Relaxed structures: amorphous Ge17Ag10S73

A learned potential made each cell by melting and quenching, and DFT then relaxed it at 0 K.

A cell of the glass, with its volume free (10 Ag, 17 Ge and 73 S atoms), relaxed in r2SCAN+rVV10:
100
Lattice="13.3372 0 0 0 13.3372 0 0 0 13.3372" pbc="T T T"
S 5.703 0.053 0.11
S 9.054 2.952 0.163
Ag 7.675 8.295 0.286
S 10.744 6.24 0.498
S 10.851 10.405 0.49
S 0.557 12.348 0.537
S 3.415 10.307 0.825
S 0.464 2.401 1.347
S 4.458 0.935 1.472
S 9.542 1.563 1.62
S 3.145 6.656 1.691
S 7.602 6.217 1.772
Ag 12.671 7.045 1.853
S 0.537 9.169 2.016
S 9.537 9.742 1.998
S 9.538 5.822 2.202
Ge 2.711 8.708 2.279
S 5.488 2.415 2.416
S 12.4 3.423 2.398
S 0.501 12.413 2.549
S 6.314 8.969 3.04
S 5.817 10.936 3.111
S 11.884 12.103 3.101
S 8.665 2.222 3.358
S 0.168 4.956 3.385
S 10.583 8.702 3.444
S 6.854 1.311 3.58
S 3.385 12.856 4.333
S 4.902 5.779 4.492
S 3.143 8.965 4.462
Ge 11.712 10.348 4.535
S 6.633 4.679 4.607
Ge 4.227 10.865 4.783
S 12.233 1.36 4.899
S 2.103 2.424 5.027
S 8.281 5.692 5.138
S 6.688 8.672 5.098
S 12.706 4.888 5.263
S 0.029 9.12 5.401
S 8.067 10.066 5.56
S 7.202 11.99 5.62
Ge 2.399 0.48 6.082
Ge 0.068 2.862 6.16
S 3.866 6.057 6.235
S 10.699 11.475 6.234
Ag 9.547 4.161 6.387
Ge 12.004 13.27 6.532
S 6.103 3.21 7.115
S 4.256 10.522 7.078
S 0.785 12.538 7.083
Ag 2.788 4.105 7.177
S 7.964 2.581 7.304
S 10.635 7.326 7.353
Ge 12.565 8.507 7.397
Ag 4.821 8.027 7.517
S 7.255 12.606 7.549
S 11.231 3.051 7.666
S 3.79 0.802 7.827
S 10.887 1.109 8.148
Ge 5.099 12.335 8.135
S 0.933 2.789 8.179
S 0.731 7.027 8.202
S 6.847 6.459 8.334
S 2.185 8.338 8.815
S 12.424 10.136 8.937
Ge 5.919 4.527 8.989
S 10.416 7.2 9.401
Ag 1.311 0.261 9.472
S 7.894 9.447 9.47
S 3.758 4.77 9.564
S 11.667 5.671 10.029
S 6.676 1.524 10.082
Ge 0.887 9.612 10.164
S 9.366 12.275 10.153
Ge 6.908 7.605 10.313
S 5.12 11.934 10.347
S 7.069 3.465 10.62
S 10.445 4.129 10.613
S 4.8 8.043 10.795
S 1.734 11.406 11.062
S 12.805 1.318 11.221
S 2.97 1.459 11.32
Ge 8.702 10.436 11.31
Ge 5.06 0.621 11.36
S 9.58 0.43 11.527
Ge 3.317 3.683 11.508
S 1.158 4.527 11.551
S 8.16 6.562 11.724
S 0.442 8.513 12.105
S 10.547 9.343 12.115
S 11.449 0.2 12.342
Ge 13.099 3.074 12.63
Ag 5.256 9.712 12.559
Ge 10.862 4.169 12.846
Ag 4.477 6.803 12.886
Ag 6.753 4.953 13.051
Ag 1.579 6.463 13.124
S 7.434 10.752 13.068
S 4.439 4.136 13.273
Ge 1.286 10.267 13.312

A cell of the glass, with its volume free (10 Ag, 17 Ge and 73 S atoms), relaxed in r2SCAN+rVV10:
100
Lattice="13.4386 0 0 0 13.4386 0 0 0 13.4386" pbc="T T T"
S 6.134 10.014 0.12
Ge 11.799 11.882 0.19
S 11.918 0.721 0.483
S 10.261 4.623 0.518
S 3.917 2.46 0.559
S 10.959 8.135 0.574
S 9.943 1.098 0.728
Ge 7.948 5.188 0.743
S 0.194 10.71 0.838
Ge 5.63 11.942 0.983
S 7.344 3.016 1.238
S 9.906 11.195 1.199
S 3.444 12.034 1.395
S 4.41 4.148 1.704
Ge 2.601 6.991 1.746
Ge 12.687 8.907 1.791
S 2.436 4.721 1.859
S 11.243 5.123 2.355
Ag 3.184 0.821 2.461
S 0.634 7.463 2.736
Ag 3.659 9.991 2.712
S 9.548 1.03 2.759
S 12.423 3.573 2.824
S 7.358 5.616 2.878
S 6.722 12.083 2.97
Ge 10.168 12.34 3.139
S 4.062 7.675 3.262
S 7.351 7.585 3.434
S 1.293 1.886 3.599
S 12.3 12.826 3.58
S 6.242 0.404 3.812
S 11.837 9.56 3.806
S 13.131 11.025 4.293
Ag 11.26 2.285 4.55
S 9.006 7.894 4.606
Ge 1.619 4.078 4.695
S 4.411 0.089 4.949
S 9.119 11.539 4.936
S 3.981 3.387 5.002
S 1.324 0.607 5.247
Ag 3.174 6.668 5.3
S 11.756 6.191 5.437
S 4.37 11.602 5.547
S 9.29 1.773 6.013
S 10.251 4.941 6.01
S 6.45 5.722 5.981
S 13.254 1.473 6.292
Ge 8.556 6.444 6.291
S 10.704 11.788 6.352
S 1.182 9.272 6.458
S 0.633 3.302 6.763
Ge 4.052 3.965 7.079
S 6.789 9.728 7.067
S 12.851 6.577 7.155
S 6.874 0.048 7.354
S 12.888 8.625 7.361
Ge 5.702 11.652 7.427
S 2.76 5.682 7.512
S 10.283 1.14 7.595
S 6.193 4.546 7.699
S 2.75 9.123 7.779
S 9.987 11.239 8.074
S 3.654 2.129 8.397
S 8.813 7.022 8.413
S 10.686 2.93 8.711
S 0.714 12.242 8.66
Ge 7.342 8.652 8.967
Ge 2.472 10.909 9.121
Ag 8.749 13.136 9.125
Ag 6.028 1.323 9.258
S 4.464 11.951 9.339
Ag 4.477 6.175 9.354
S 0.896 7.031 10.008
S 0.453 3.417 10.116
S 5.544 8.214 10.139
Ge 2.554 2.756 10.221
S 8.896 9.639 10.326
S 11.06 2.059 10.501
S 11.15 6.704 10.767
S 8.1 11.416 10.827
S 12.775 7.995 10.904
Ge 0.31 12.069 10.866
S 9.183 1.384 11.067
S 6.36 3.007 11.103
S 8.354 3.344 11.233
S 1.806 10.399 11.213
Ag 5.619 10.623 11.175
S 3.337 4.617 11.289
Ge 1.133 5.213 11.297
S 2.798 0.792 11.385
S 11.639 11.569 11.38
S 0.895 0.467 12.059
S 7.487 6.332 12.452
Ag 5.193 6.917 12.805
S 6.365 13.397 12.814
Ge 11.531 6.269 12.926
S 2.889 7.552 13.096
Ag 3.515 9.982 13.092
Ge 5.98 2.089 13.212
S 0.086 5.319 13.281

A cell of the glass, with its volume free (10 Ag, 17 Ge and 73 S atoms), relaxed in r2SCAN+rVV10:
100
Lattice="13.5019 0 0 0 13.5019 0 0 0 13.5019" pbc="T T T"
Ag 2.137 5.479 0.307
S 3.107 8.208 0.343
S 11.274 2.3 0.465
S 10.395 6.671 0.594
S 6.409 6.669 0.677
Ag 12.016 4.729 0.948
S 5.705 3.41 0.997
S 5.612 10.257 1.237
S 9.301 2.559 1.339
S 13.152 9.951 1.4
S 10.729 12.139 1.375
S 13.242 7.948 1.537
S 2.57 11.964 1.617
Ge 0.778 2.771 1.684
S 11.074 10.192 1.687
Ge 3.436 9.936 1.763
S 12.442 1.411 1.904
S 0.618 4.799 2.387
S 4.418 4.12 2.452
S 8.964 1.126 2.65
S 2.033 1.299 2.755
S 5.515 0.761 3.131
S 8.218 5.129 3.07
S 8.684 8.755 3.384
Ge 3.866 2.264 3.617
Ag 6.566 10.195 3.747
Ge 1.83 11.507 3.696
S 5.448 7.567 3.835
S 2.699 9.429 3.791
S 13.134 11.831 3.768
Ag 10.897 1.268 4.176
S 9.803 4.494 4.195
Ge 7.577 6.951 4.239
S 9.789 11.958 4.592
S 6.284 0.151 4.906
S 11.875 8.765 4.985
Ge 9.926 9.833 4.98
S 5.467 11.757 5.277
S 2.397 6.09 5.383
S 9.131 3.014 5.479
S 2.298 12.654 5.565
S 3.614 2.792 5.706
Ge 4.563 6.521 5.651
Ge 0.05 12.859 5.682
S 12.792 1.422 5.758
Ag 1.156 3.319 5.757
S 6.07 4.88 5.963
S 12.909 5.145 6.209
S 7.509 6.312 6.392
Ag 8.969 13.101 6.492
S 8.683 9.114 6.729
S 1.498 9.423 6.786
Ge 12.797 9.598 6.846
Ag 5.458 1.704 6.987
Ag 6.943 11.002 7.062
Ge 2.212 7.339 7.237
S 9.743 3.871 7.329
S 12.495 11.764 7.363
S 4.418 7.784 7.496
S 7.665 0.823 8.064
Ag 12.226 1.697 8.09
Ge 13.39 4.894 8.286
S 4.261 13.054 8.544
S 11.957 8.445 8.576
Ge 9.889 9.176 8.608
S 2.231 13.447 8.757
Ge 8.827 2.497 8.87
S 0.903 3.02 8.858
S 4.678 3.25 8.967
S 1.315 6.535 9.095
S 6.196 4.453 9.393
S 11.404 5.084 9.526
S 9.574 11.234 9.508
S 7.514 11.132 9.623
S 8.748 7.713 9.839
S 10.729 1.804 9.996
S 1.32 9.993 10.148
S 4.879 0.052 10.424
S 7.635 3.466 10.518
Ag 2.497 3.943 10.459
Ge 1.897 12.13 10.554
S 11.421 3.6 10.886
Ge 7.476 9.223 10.889
S 5.365 8.595 11.19
S 4.004 11.993 11.446
S 12.042 9.253 11.887
S 0.555 9.67 12.033
S 0.482 13.083 12.009
S 3.96 4.923 12.148
S 13.5 5.673 12.213
S 7.516 6.359 12.424
S 1.975 0.896 12.701
S 4.658 3.088 12.789
S 1.097 2.704 12.886
S 8.379 9.691 12.89
S 10.126 12.393 12.906
S 9.194 5.401 12.97
Ge 12.356 7.316 12.994
S 8.203 11.747 13.007
Ge 5.295 8.451 13.43

A cell of the glass, with its volume free (10 Ag, 17 Ge and 73 S atoms), relaxed in r2SCAN+rVV10:
100
Lattice="13.4126 0 0 0 13.4126 0 0 0 13.4126" pbc="T T T"
S 8.56 2.495 0.139
S 4.126 13.17 0.114
S 7.683 12.256 0.216
S 10.442 7.823 0.406
S 4.896 3.176 0.566
Ge 0.68 11.678 0.895
S 5.724 8.334 1.151
S 12.217 10.476 1.273
S 7.983 5.864 1.506
Ag 11.091 0.047 1.629
S 6.098 6.237 1.609
S 0.223 0.185 1.809
Ge 13.219 4.909 1.831
S 2.404 10.603 1.916
S 7.91 2.15 2.014
S 2.913 6.049 1.954
S 4.938 13.308 1.963
Ag 8.981 11.596 2.139
S 1.053 3.129 2.349
S 1.045 6.674 2.521
Ag 10.853 8.273 2.874
S 3.273 0.659 3.029
S 11.339 5.201 3
S 9.603 1.666 3.078
S 8.466 9.201 3.173
S 1.317 10.193 3.616
S 10.766 12.026 3.838
Ge 3.317 4.967 3.906
Ag 0.057 12.656 4.069
Ge 10.392 3.463 4.178
S 5.242 3.79 4.15
S 1.497 3.656 4.272
Ge 4.35 1.73 4.651
S 4.822 10.204 4.672
S 8.809 4.734 4.953
S 6.146 0.455 5.062
S 8.439 9.665 5.124
S 3.23 6.78 5.248
S 12.064 2.439 5.346
S 11.765 8.632 5.286
Ge 2.684 10.378 5.396
Ag 10.324 6.613 5.468
S 9.821 12.758 5.51
S 6.371 7.057 5.551
S 0.227 7.795 5.773
Ge 5.168 12.027 5.944
S 8.032 7.918 6.208
Ge 11.522 0.55 6.477
S 3.014 1.974 6.454
Ag 6.097 4.726 6.518
S 13.246 12.603 6.497
S 1.312 9.157 6.817
Ag 11.539 10.724 6.846
S 3.106 12.11 6.78
S 3.255 6.028 7.169
S 1.733 4.71 7.376
S 6.85 11.795 7.427
S 8.703 2.702 7.601
S 11.394 5.141 7.563
S 4.347 1.582 7.952
S 8.035 4.491 8.37
S 6.218 10.107 8.404
S 5.103 3.399 8.518
Ge 13.361 5.372 8.62
S 9.815 10.182 8.619
S 11.342 0.581 8.726
Ag 8.139 8.353 8.965
Ge 9.966 5.152 9.331
Ge 9.64 1.801 9.443
S 13.091 7.396 9.458
S 5.96 7.291 9.658
S 13.32 3.526 9.884
S 2.067 0.334 9.991
Ag 6.466 2.436 10.349
S 2.768 9.051 10.257
S 9.722 7.018 10.432
S 6.253 10.821 10.359
S 8.125 0.532 10.482
S 10.159 10.836 10.485
S 10.179 3.478 10.813
Ge 1.296 7.538 10.959
S 12.036 10.155 10.985
S 2.973 2.108 11.123
S 0.602 13.072 11.098
Ge 5.764 8.747 11.227
S 2.42 5.641 11.308
Ge 0.756 4.227 11.791
S 6.945 4.694 11.755
S 3.728 9.035 12.098
S 1.428 11.506 12.199
Ge 5.106 1.511 12.372
S 11.062 0.126 12.549
S 1.693 2.363 12.647
Ag 8.664 6.31 12.601
Ge 8.921 0.368 12.696
S 5.245 4.797 12.708
S 0.661 8.138 12.987
Ge 12.027 9.047 12.967
S 12.486 4.792 13.127
S 7.053 8.8 13.127

A cell of the glass, with its volume free (10 Ag, 17 Ge and 73 S atoms), relaxed in r2SCAN+rVV10:
100
Lattice="13.5942 0 0 0 13.5942 0 0 0 13.5942" pbc="T T T"
S 1.256 1.637 0.125
S 11.495 1.775 0.146
S 9.342 8.026 0.051
Ge 13.102 0.216 0.315
S 12.224 9.4 0.311
Ag 7.129 10.237 0.48
S 0.559 9.777 0.621
S 9.74 12.225 0.634
S 8.021 1.648 0.706
S 4.351 5.358 0.674
S 4.259 11.211 0.843
S 8.345 5.002 1.041
S 5.972 7.843 1.341
Ge 9.964 0.733 1.394
S 13.37 5.483 1.446
Ge 11.415 11.115 1.594
Ge 8.11 7.12 1.675
S 4.616 0.721 1.82
S 13.012 12.564 2.192
S 1.11 6.755 2.291
Ge 6.589 1.596 2.437
S 3.126 11.064 2.54
S 2.717 3.56 2.631
S 11.632 5.688 2.555
S 7.412 10.953 2.736
S 6.238 3.649 3.26
Ag 3.289 8.838 3.452
S 10.501 1.072 3.568
S 11.006 10.206 3.627
Ge 2.355 5.496 3.706
S 8.615 7.511 3.829
S 9.944 3.024 3.897
Ge 8.786 9.779 3.929
Ag 5.278 10.816 3.944
Ag 12.009 7.783 4.034
S 11.55 4.269 4.106
S 4.13 6.675 4.123
S 7.014 0.211 4.172
S 0.759 1.099 4.216
Ge 2.216 2.721 4.607
S 0.751 8.848 4.752
Ge 5.866 2.997 5.36
S 1.399 4.578 5.538
S 7.508 1.504 5.682
S 3.984 1.777 5.687
S 8.831 10.515 6.019
Ge 0.622 0.042 6.179
S 5.018 10.014 6.216
S 2.321 12.117 6.242
S 12.314 12.533 6.344
Ag 4.019 7.774 6.442
S 11.624 7.607 6.613
S 0.581 9.271 6.648
S 6.232 4.801 6.672
Ge 7.004 9.768 7.121
S 12.407 5.901 7.319
S 4.409 5.393 7.387
S 10.505 1.654 7.69
S 1.64 7.753 7.664
S 6.078 12.788 7.665
S 0.688 1.606 7.779
S 7.421 7.763 7.871
S 2.705 12.078 8.234
Ag 3.899 1.797 8.257
Ag 9.822 8.142 8.342
Ge 11.603 13.369 8.345
S 7.553 2.361 8.717
S 11.212 5.12 8.779
S 7.037 11.312 8.781
S 6.038 0.701 8.981
S 13.5 0.545 9.358
S 9.424 2.03 9.402
S 1.302 11.008 9.392
S 4.194 4.964 9.451
S 10.532 11.977 9.53
S 2.836 3.479 9.626
Ge 2.124 8.906 9.593
Ag 12.39 10.345 9.58
S 4.34 8.759 9.732
Ag 6.464 4.051 10.304
Ag 7.454 7.955 10.359
S 11.119 8.389 10.485
S 0.565 6.108 10.636
Ge 11.891 6.35 10.591
S 8.26 5.676 10.837
S 4.487 12.277 10.896
S 1.136 7.924 11.37
Ge 4.889 10.113 11.428
S 7.042 9.932 11.705
S 5.915 13.081 12.151
S 2.472 0.726 12.329
S 13.007 12.264 12.27
S 5.398 2.9 12.444
S 11.331 5.163 12.415
S 1.093 11.205 12.693
S 3.782 4.189 12.757
Ge 9.248 5.915 12.765
Ge 4.544 0.926 13.194
S 3.606 9.608 13.243
S 5.533 6.804 13.261

A cell of the glass, with its volume free (10 Ag, 17 Ge and 73 S atoms), relaxed in r2SCAN+rVV10:
100
Lattice="13.5155 0 0 0 13.5155 0 0 0 13.5155" pbc="T T T"
S 5.935 2.911 0.086
Ge 5.662 5.087 0.167
S 3.576 7.586 0.316
S 2.084 2.477 0.376
S 3.43 5.543 0.372
Ge 1.631 0.38 0.451
S 9.649 4.976 0.719
S 11.846 0.976 0.753
S 9.871 11.329 0.89
Ag 13.347 3.207 1.302
S 13.057 5.863 1.289
Ag 4.325 2.069 1.763
S 6.598 6.393 1.756
S 0.711 7.342 2.104
Ge 10.994 6.022 2.241
Ge 4.806 7.668 2.151
S 5.328 9.854 2.162
S 1.922 12.782 2.411
S 7.338 9.848 2.521
S 11.616 0.297 2.7
S 6.106 0.378 3.014
S 7.756 1.588 2.962
S 10.311 7.984 3.007
S 7.131 3.523 3.124
S 1.411 4.086 3.493
S 12.774 1.655 3.719
S 3.149 3.036 3.824
Ge 1.748 6.297 3.837
Ge 1.116 0.399 4.118
S 10.716 4.822 4.094
S 3.886 6.872 4.101
S 2.028 9.639 4.478
S 7.56 10.08 4.54
S 0.104 10.77 4.472
S 3.455 10.974 4.821
Ge 9.768 6.755 4.858
S 7.929 12.068 4.941
S 6.178 13.125 4.992
S 2.65 1.643 5.232
S 7.568 6.422 5.184
Ge 7.359 4.185 5.28
S 0.207 6.876 5.364
Ag 12.208 9.205 5.698
S 0.453 12.35 5.664
S 5.35 3.6 6.161
S 8.837 3.219 6.532
S 10.463 7.817 6.624
S 13.342 3.492 6.803
S 10.821 0.338 7.036
S 2.818 5.573 7.088
Ge 3.813 10.774 7.08
Ag 7.427 1.32 7.196
Ge 0.587 5.596 7.181
S 5.425 8.046 7.344
S 5.907 10.035 7.486
S 11.155 11.948 7.505
S 2.261 9.33 7.79
S 9.352 11.021 7.992
S 3.411 12.796 7.951
S 5.631 3.7 8.232
S 2.407 2.187 8.487
Ag 8.286 4.813 8.474
S 0.422 2.721 8.622
Ag 10.847 6.137 8.647
S 6.701 12.998 8.605
Ge 3.442 4.196 8.734
Ag 9.687 1.172 9.011
S 13.243 6.514 8.95
S 10.724 3.542 9.219
S 5.058 7.426 9.26
S 8.635 7.101 9.427
S 8.468 12.271 9.402
Ge 3.302 8.767 9.68
S 11.933 9.428 10.045
Ge 3.081 12.105 10.054
S 0.903 11.897 10.49
Ag 0.619 4.772 10.564
S 8.059 2.081 10.654
S 4.406 10.466 10.668
S 3.135 4.886 10.759
S 10.872 10.925 10.971
S 1.758 8.084 11.118
Ge 0.347 9.816 11.17
Ag 6.502 0.198 11.25
S 3.809 0.293 11.404
Ge 10.855 3.61 11.394
Ge 8.247 6.883 11.55
S 6.378 5.71 11.642
Ag 3.999 2.894 11.943
S 12.818 3.538 12.241
S 9.315 2.242 12.271
S 10.155 5.793 12.404
S 8.085 8.798 12.702
Ge 10.092 9.803 12.779
S 6.9 12.147 13.107
S 3.453 12.8 13.16
S 13.09 13.305 13.173
S 11.808 8.451 13.318
S 8.811 12.75 13.335
S 13.266 9.885 13.366
